Relaxed structures from a DFT study of the Al adatom on Al-terminated D022 Al3Hf(101)

They can include metastable forms and reference structures, such as a clean host or a free molecule. Learned potentials proposed many of the starting structures, and made any amorphous part.

The clean face (9 Al and 3 Hf atoms), relaxed in r2SCAN with the first 5 atoms held:
12
Lattice="3.922 0 0 1.961 4.8429 0 0 0 25" pbc="T T F"
Al 1.961 1.152 6.5
Hf 3.922 3.176 7.397
Al 3.922 0.358 8.293
Al 1.961 2.382 9.19
Al 3.922 4.407 10.086
Hf 3.922 1.587 11.009
Al 1.961 3.622 11.902
Al 1.961 0.731 12.806
Al 3.922 2.809 13.624
Hf 1.961 4.819 14.686
Al 1.961 1.921 15.417
Al 3.922 3.381 16.216

A slab (72 Al and 24 Hf atoms), relaxed in r2SCAN with the first 40 atoms held:
96
Lattice="7.844 -9.6857 0 7.844 9.6857 0 0 0 25" pbc="T T F"
Al 3.922 -3.691 6.5
Al 7.844 -3.691 6.5
Al 11.766 -3.691 6.5
Al 1.961 1.152 6.5
Al 5.883 1.152 6.5
Al 9.805 1.152 6.5
Al 13.727 1.152 6.5
Al 7.844 5.995 6.5
Hf 7.844 -6.51 7.397
Hf 1.961 -1.667 7.397
Hf 5.883 -1.667 7.397
Hf 9.805 -1.667 7.397
Hf 13.727 -1.667 7.397
Hf 3.922 3.176 7.397
Hf 7.844 3.176 7.397
Hf 11.766 3.176 7.397
Al 7.844 -9.328 8.293
Al 5.883 -4.485 8.293
Al 9.805 -4.485 8.293
Al 3.922 0.358 8.293
Al 7.844 0.358 8.293
Al 11.766 0.358 8.293
Al 5.883 5.201 8.293
Al 9.805 5.201 8.293
Al 3.922 -2.461 9.19
Al 7.844 -2.461 9.19
Al 11.766 -2.461 9.19
Al 1.961 2.382 9.19
Al 5.883 2.382 9.19
Al 9.805 2.382 9.19
Al 13.727 2.382 9.19
Al 7.844 7.225 9.19
Al 7.844 -5.279 10.086
Al 1.961 -0.436 10.086
Al 5.883 -0.436 10.086
Al 9.805 -0.436 10.086
Al 13.727 -0.436 10.086
Al 3.922 4.407 10.086
Al 7.844 4.407 10.086
Al 11.766 4.407 10.086
Hf 7.844 -8.098 11.008
Hf 5.883 -3.255 11.008
Hf 9.805 -3.255 11.008
Hf 3.922 1.587 11.008
Hf 7.844 1.587 11.008
Hf 11.766 1.587 11.008
Hf 5.883 6.43 11.008
Hf 9.805 6.43 11.008
Al 5.883 -6.064 11.904
Al 9.805 -6.064 11.904
Al 3.922 -1.221 11.904
Al 7.844 -1.221 11.904
Al 11.766 -1.221 11.904
Al 5.883 3.621 11.904
Al 9.805 3.621 11.904
Al 7.844 8.464 11.904
Al 3.922 -4.108 12.808
Al 7.844 -4.108 12.808
Al 11.766 -4.108 12.808
Al 1.961 0.735 12.808
Al 5.883 0.735 12.808
Al 9.805 0.735 12.808
Al 13.727 0.735 12.808
Al 7.844 5.578 12.808
Al 7.844 -6.874 13.631
Al 1.961 -2.031 13.631
Al 5.883 -2.031 13.631
Al 9.805 -2.031 13.631
Al 13.727 -2.031 13.631
Al 3.922 2.811 13.631
Al 7.844 2.811 13.631
Al 11.766 2.811 13.631
Hf 5.883 -4.865 14.688
Hf 9.805 -4.865 14.688
Hf 3.922 -0.023 14.688
Hf 7.844 -0.023 14.688
Hf 11.766 -0.023 14.688
Hf 5.883 4.82 14.688
Hf 9.805 4.82 14.688
Hf 7.844 9.663 14.688
Al 3.922 -2.92 15.429
Al 7.844 -2.92 15.429
Al 11.766 -2.92 15.429
Al 1.961 1.923 15.429
Al 5.883 1.923 15.429
Al 9.805 1.923 15.429
Al 13.727 1.923 15.429
Al 7.844 6.765 15.429
Al 7.844 -6.299 16.224
Al 1.961 -1.456 16.224
Al 5.883 -1.456 16.224
Al 9.805 -1.456 16.224
Al 13.727 -1.456 16.224
Al 3.922 3.387 16.224
Al 7.844 3.387 16.224
Al 11.766 3.387 16.224

A slab (73 Al and 24 Hf atoms), relaxed in r2SCAN with the first 40 atoms held:
97
Lattice="7.844 -9.6857 0 7.844 9.6857 0 0 0 25" pbc="T T F"
Al 3.922 -3.691 6.5
Al 7.844 -3.691 6.5
Al 11.766 -3.691 6.5
Al 1.961 1.152 6.5
Al 5.883 1.152 6.5
Al 9.805 1.152 6.5
Al 13.727 1.152 6.5
Al 7.844 5.995 6.5
Hf 7.844 -6.51 7.397
Hf 1.961 -1.667 7.397
Hf 5.883 -1.667 7.397
Hf 9.805 -1.667 7.397
Hf 13.727 -1.667 7.397
Hf 3.922 3.176 7.397
Hf 7.844 3.176 7.397
Hf 11.766 3.176 7.397
Al 7.844 -9.328 8.293
Al 5.883 -4.485 8.293
Al 9.805 -4.485 8.293
Al 3.922 0.358 8.293
Al 7.844 0.358 8.293
Al 11.766 0.358 8.293
Al 5.883 5.201 8.293
Al 9.805 5.201 8.293
Al 3.922 -2.461 9.19
Al 7.844 -2.461 9.19
Al 11.766 -2.461 9.19
Al 1.961 2.382 9.19
Al 5.883 2.382 9.19
Al 9.805 2.382 9.19
Al 13.727 2.382 9.19
Al 7.844 7.225 9.19
Al 7.844 -5.279 10.086
Al 1.961 -0.436 10.086
Al 5.883 -0.436 10.086
Al 9.805 -0.436 10.086
Al 13.727 -0.436 10.086
Al 3.922 4.407 10.086
Al 7.844 4.407 10.086
Al 11.766 4.407 10.086
Hf 7.843 -8.095 11.006
Hf 5.878 -3.252 11.008
Hf 9.805 -3.256 11.014
Hf 3.922 1.59 11.013
Hf 7.845 1.591 11.007
Hf 11.766 1.588 11.008
Hf 5.883 6.43 11.014
Hf 9.809 6.433 11.008
Al 5.876 -6.065 11.893
Al 9.803 -6.065 11.903
Al 3.922 -1.222 11.899
Al 7.843 -1.218 11.905
Al 11.766 -1.222 11.907
Al 5.885 3.621 11.903
Al 9.812 3.621 11.893
Al 7.845 8.468 11.905
Al 3.922 -4.1 12.817
Al 7.837 -4.106 12.801
Al 11.766 -4.088 12.827
Al 1.95 0.735 12.798
Al 5.894 0.736 12.798
Al 9.808 0.734 12.81
Al 13.724 0.734 12.81
Al 7.851 5.58 12.802
Al 7.83 -6.878 13.619
Al 9.803 -2.031 13.633
Al 13.729 -2.031 13.633
Al 7.858 2.808 13.619
Al 11.766 2.808 13.631
Al 1.946 -2.041 13.652
Al 5.898 -2.042 13.65
Al 3.922 2.862 13.661
Hf 5.89 -4.877 14.681
Hf 9.77 -4.84 14.689
Hf 3.923 -0.055 14.675
Hf 7.85 -0.015 14.686
Hf 11.767 -0.036 14.692
Hf 5.918 4.846 14.691
Hf 9.797 4.807 14.68
Hf 7.836 9.671 14.686
Al 3.919 -2.956 15.435
Al 7.806 -2.892 15.443
Al 9.819 1.914 15.432
Al 13.713 1.917 15.432
Al 1.979 1.979 15.36
Al 5.864 1.98 15.362
Al 7.886 6.795 15.445
Al 11.765 -2.948 15.47
Al 7.845 -6.325 16.221
Al 9.8 -1.469 16.222
Al 13.732 -1.474 16.222
Al 7.844 3.359 16.222
Al 11.765 3.394 16.225
Al 2.005 -1.392 16.267
Al 5.84 -1.403 16.264
Al 3.921 3.593 16.392
Al 3.921 1.093 17.152

A slab (73 Al and 24 Hf atoms), relaxed in r2SCAN with the first 40 atoms held:
97
Lattice="7.844 -9.6857 0 7.844 9.6857 0 0 0 25" pbc="T T F"
Al 3.922 -3.691 6.5
Al 7.844 -3.691 6.5
Al 11.766 -3.691 6.5
Al 1.961 1.152 6.5
Al 5.883 1.152 6.5
Al 9.805 1.152 6.5
Al 13.727 1.152 6.5
Al 7.844 5.995 6.5
Hf 7.844 -6.51 7.397
Hf 1.961 -1.667 7.397
Hf 5.883 -1.667 7.397
Hf 9.805 -1.667 7.397
Hf 13.727 -1.667 7.397
Hf 3.922 3.176 7.397
Hf 7.844 3.176 7.397
Hf 11.766 3.176 7.397
Al 7.844 -9.328 8.293
Al 5.883 -4.485 8.293
Al 9.805 -4.485 8.293
Al 3.922 0.358 8.293
Al 7.844 0.358 8.293
Al 11.766 0.358 8.293
Al 5.883 5.201 8.293
Al 9.805 5.201 8.293
Al 3.922 -2.461 9.19
Al 7.844 -2.461 9.19
Al 11.766 -2.461 9.19
Al 1.961 2.382 9.19
Al 5.883 2.382 9.19
Al 9.805 2.382 9.19
Al 13.727 2.382 9.19
Al 7.844 7.225 9.19
Al 7.844 -5.279 10.086
Al 1.961 -0.436 10.086
Al 5.883 -0.436 10.086
Al 9.805 -0.436 10.086
Al 13.727 -0.436 10.086
Al 3.922 4.407 10.086
Al 7.844 4.407 10.086
Al 11.766 4.407 10.086
Hf 7.842 -8.097 11.004
Hf 5.882 -3.252 11.011
Hf 9.805 -3.254 11.015
Hf 3.924 1.589 11.004
Hf 7.84 1.59 11.013
Hf 11.77 1.59 11.013
Hf 5.884 6.434 11.011
Hf 9.805 6.432 11.009
Al 5.886 -6.068 11.902
Al 9.805 -6.071 11.898
Al 3.92 -1.216 11.905
Al 7.842 -1.215 11.906
Al 11.768 -1.215 11.906
Al 5.88 3.618 11.902
Al 9.805 3.621 11.899
Al 7.846 8.469 11.905
Al 3.92 -4.108 12.803
Al 7.839 -4.09 12.805
Al 11.771 -4.09 12.804
Al 1.961 0.745 12.801
Al 5.874 0.739 12.816
Al 9.805 0.742 12.811
Al 13.736 0.739 12.816
Al 7.846 5.577 12.803
Al 7.842 -6.853 13.644
Al 1.961 -2.031 13.62
Al 5.884 -2.019 13.636
Al 9.805 -2.019 13.63
Al 13.726 -2.019 13.636
Al 3.924 2.833 13.644
Al 7.839 2.818 13.63
Al 11.771 2.818 13.629
Hf 9.805 -4.825 14.649
Hf 5.879 -4.856 14.676
Hf 0.032 -0.023 14.71
Hf 3.89 -0.023 14.71
Hf 7.849 -0.013 14.693
Hf 11.761 -0.013 14.693
Hf 5.887 4.829 14.676
Hf 9.805 4.843 14.694
Al 1.961 2.02 15.309
Al 3.957 -2.931 15.424
Al 7.83 -2.926 15.446
Al 11.78 -2.926 15.446
Al 5.877 1.946 15.404
Al 9.805 1.947 15.427
Al 13.734 1.946 15.404
Al 7.809 6.755 15.424
Al 1.961 -1.572 16.223
Al 9.805 -1.475 16.221
Al 5.885 -1.43 16.234
Al 13.725 -1.43 16.234
Al 7.834 3.406 16.222
Al 11.776 3.405 16.222
Al 7.824 -6.195 16.312
Al 3.942 3.489 16.312
Al 9.805 -6.67 17.935

A slab (73 Al and 24 Hf atoms), relaxed in r2SCAN with the first 40 atoms held:
97
Lattice="7.844 -9.6857 0 7.844 9.6857 0 0 0 25" pbc="T T F"
Al 3.922 -3.691 6.5
Al 7.844 -3.691 6.5
Al 11.766 -3.691 6.5
Al 1.961 1.152 6.5
Al 5.883 1.152 6.5
Al 9.805 1.152 6.5
Al 13.727 1.152 6.5
Al 7.844 5.995 6.5
Hf 7.844 -6.51 7.397
Hf 1.961 -1.667 7.397
Hf 5.883 -1.667 7.397
Hf 9.805 -1.667 7.397
Hf 13.727 -1.667 7.397
Hf 3.922 3.176 7.397
Hf 7.844 3.176 7.397
Hf 11.766 3.176 7.397
Al 7.844 -9.328 8.293
Al 5.883 -4.485 8.293
Al 9.805 -4.485 8.293
Al 3.922 0.358 8.293
Al 7.844 0.358 8.293
Al 11.766 0.358 8.293
Al 5.883 5.201 8.293
Al 9.805 5.201 8.293
Al 3.922 -2.461 9.19
Al 7.844 -2.461 9.19
Al 11.766 -2.461 9.19
Al 1.961 2.382 9.19
Al 5.883 2.382 9.19
Al 9.805 2.382 9.19
Al 13.727 2.382 9.19
Al 7.844 7.225 9.19
Al 7.844 -5.279 10.086
Al 1.961 -0.436 10.086
Al 5.883 -0.436 10.086
Al 9.805 -0.436 10.086
Al 13.727 -0.436 10.086
Al 3.922 4.407 10.086
Al 7.844 4.407 10.086
Al 11.766 4.407 10.086
Hf 7.847 -8.105 11.027
Hf 9.805 -3.258 11.027
Hf 5.882 -3.247 11.018
Hf 3.919 1.581 11.028
Hf 7.849 1.598 11.019
Hf 11.761 1.598 11.019
Hf 5.884 6.439 11.018
Hf 9.805 6.43 11.035
Al 5.827 -6.032 11.849
Al 5.939 3.654 11.849
Al 9.805 -6.072 11.935
Al 3.981 -1.271 11.904
Al 7.849 -1.211 11.904
Al 11.761 -1.211 11.904
Al 9.805 3.634 11.918
Al 7.785 8.415 11.905
Al 1.961 0.298 12.597
Al 3.94 -4.115 12.846
Al 7.83 -4.061 12.831
Al 11.78 -4.062 12.831
Al 5.89 0.72 12.816
Al 13.72 0.72 12.816
Al 9.805 0.768 12.815
Al 7.826 5.571 12.846
Al 7.621 -6.788 13.553
Al 9.805 -2.002 13.644
Al 4.145 2.898 13.553
Al 1.961 -2.099 13.705
Al 5.909 -2.023 13.666
Al 13.701 -2.024 13.666
Al 7.829 2.827 13.656
Al 11.781 2.827 13.656
Al 1.961 2.067 14.444
Hf 9.805 -4.827 14.682
Hf 0.041 0.026 14.727
Hf 3.881 0.027 14.726
Hf 7.861 0.003 14.681
Hf 11.749 0.003 14.681
Hf 9.805 4.857 14.742
Hf 5.934 -4.871 14.768
Hf 5.832 4.815 14.769
Al 4.01 -2.914 15.465
Al 7.857 -2.868 15.464
Al 11.753 -2.869 15.465
Al 5.931 1.922 15.461
Al 13.679 1.923 15.46
Al 9.805 1.953 15.455
Al 7.756 6.772 15.465
Al 8.09 -6.664 16.181
Al 9.805 -1.382 16.243
Al 3.676 3.022 16.181
Al 1.961 -1.635 16.327
Al 5.905 -1.36 16.259
Al 13.705 -1.362 16.259
Al 7.839 3.42 16.265
Al 11.771 3.42 16.265
Al 1.962 0.984 16.825

A slab (73 Al and 24 Hf atoms), relaxed in r2SCAN with the first 40 atoms held:
97
Lattice="7.844 -9.6857 0 7.844 9.6857 0 0 0 25" pbc="T T F"
Al 3.922 -3.691 6.5
Al 7.844 -3.691 6.5
Al 11.766 -3.691 6.5
Al 1.961 1.152 6.5
Al 5.883 1.152 6.5
Al 9.805 1.152 6.5
Al 13.727 1.152 6.5
Al 7.844 5.995 6.5
Hf 7.844 -6.51 7.397
Hf 1.961 -1.667 7.397
Hf 5.883 -1.667 7.397
Hf 9.805 -1.667 7.397
Hf 13.727 -1.667 7.397
Hf 3.922 3.176 7.397
Hf 7.844 3.176 7.397
Hf 11.766 3.176 7.397
Al 7.844 -9.328 8.293
Al 5.883 -4.485 8.293
Al 9.805 -4.485 8.293
Al 3.922 0.358 8.293
Al 7.844 0.358 8.293
Al 11.766 0.358 8.293
Al 5.883 5.201 8.293
Al 9.805 5.201 8.293
Al 3.922 -2.461 9.19
Al 7.844 -2.461 9.19
Al 11.766 -2.461 9.19
Al 1.961 2.382 9.19
Al 5.883 2.382 9.19
Al 9.805 2.382 9.19
Al 13.727 2.382 9.19
Al 7.844 7.225 9.19
Al 7.844 -5.279 10.086
Al 1.961 -0.436 10.086
Al 5.883 -0.436 10.086
Al 9.805 -0.436 10.086
Al 13.727 -0.436 10.086
Al 3.922 4.407 10.086
Al 7.844 4.407 10.086
Al 11.766 4.407 10.086
Hf 7.839 -8.088 11.019
Hf 5.883 -3.255 11.035
Hf 9.803 -3.247 11.018
Hf 3.925 1.581 11.028
Hf 7.841 1.581 11.028
Hf 11.771 1.598 11.019
Hf 5.883 6.428 11.027
Hf 9.806 6.439 11.018
Al 9.749 -6.031 11.849
Al 9.861 3.654 11.849
Al 5.883 -6.052 11.918
Al 3.862 -1.271 11.905
Al 7.904 -1.271 11.905
Al 11.771 -1.211 11.904
Al 5.883 3.614 11.934
Al 7.839 8.474 11.904
Al 5.883 0.297 12.598
Al 3.904 -4.115 12.845
Al 7.862 -4.115 12.845
Al 11.752 -4.062 12.83
Al 1.954 0.719 12.816
Al 9.812 0.719 12.816
Al 13.727 0.767 12.815
Al 7.858 5.623 12.83
Al 13.727 -2.004 13.643
Al 3.698 2.898 13.553
Al 8.067 2.897 13.553
Al 7.859 -6.859 13.656
Al 5.883 -2.099 13.706
Al 1.935 -2.024 13.666
Al 9.831 -2.024 13.666
Al 11.751 2.827 13.655
Al 5.883 2.066 14.444
Hf 5.883 -4.83 14.741
Hf 3.963 0.026 14.727
Hf 7.803 0.025 14.727
Hf 11.782 0.002 14.681
Hf 15.671 0.001 14.681
Hf 5.883 4.858 14.681
Hf 9.856 -4.871 14.768
Hf 9.754 4.814 14.767
Al 3.834 -2.916 15.466
Al 7.931 -2.916 15.466
Al 11.779 -2.87 15.464
Al 1.913 1.922 15.461
Al 9.853 1.922 15.461
Al 13.727 1.952 15.454
Al 7.831 6.816 15.464
Al 13.727 -1.384 16.242
Al 4.168 3.022 16.181
Al 7.597 3.022 16.181
Al 7.848 -6.266 16.265
Al 5.883 -1.639 16.329
Al 1.94 -1.363 16.26
Al 9.826 -1.363 16.26
Al 11.762 3.42 16.265
Al 5.882 0.982 16.824
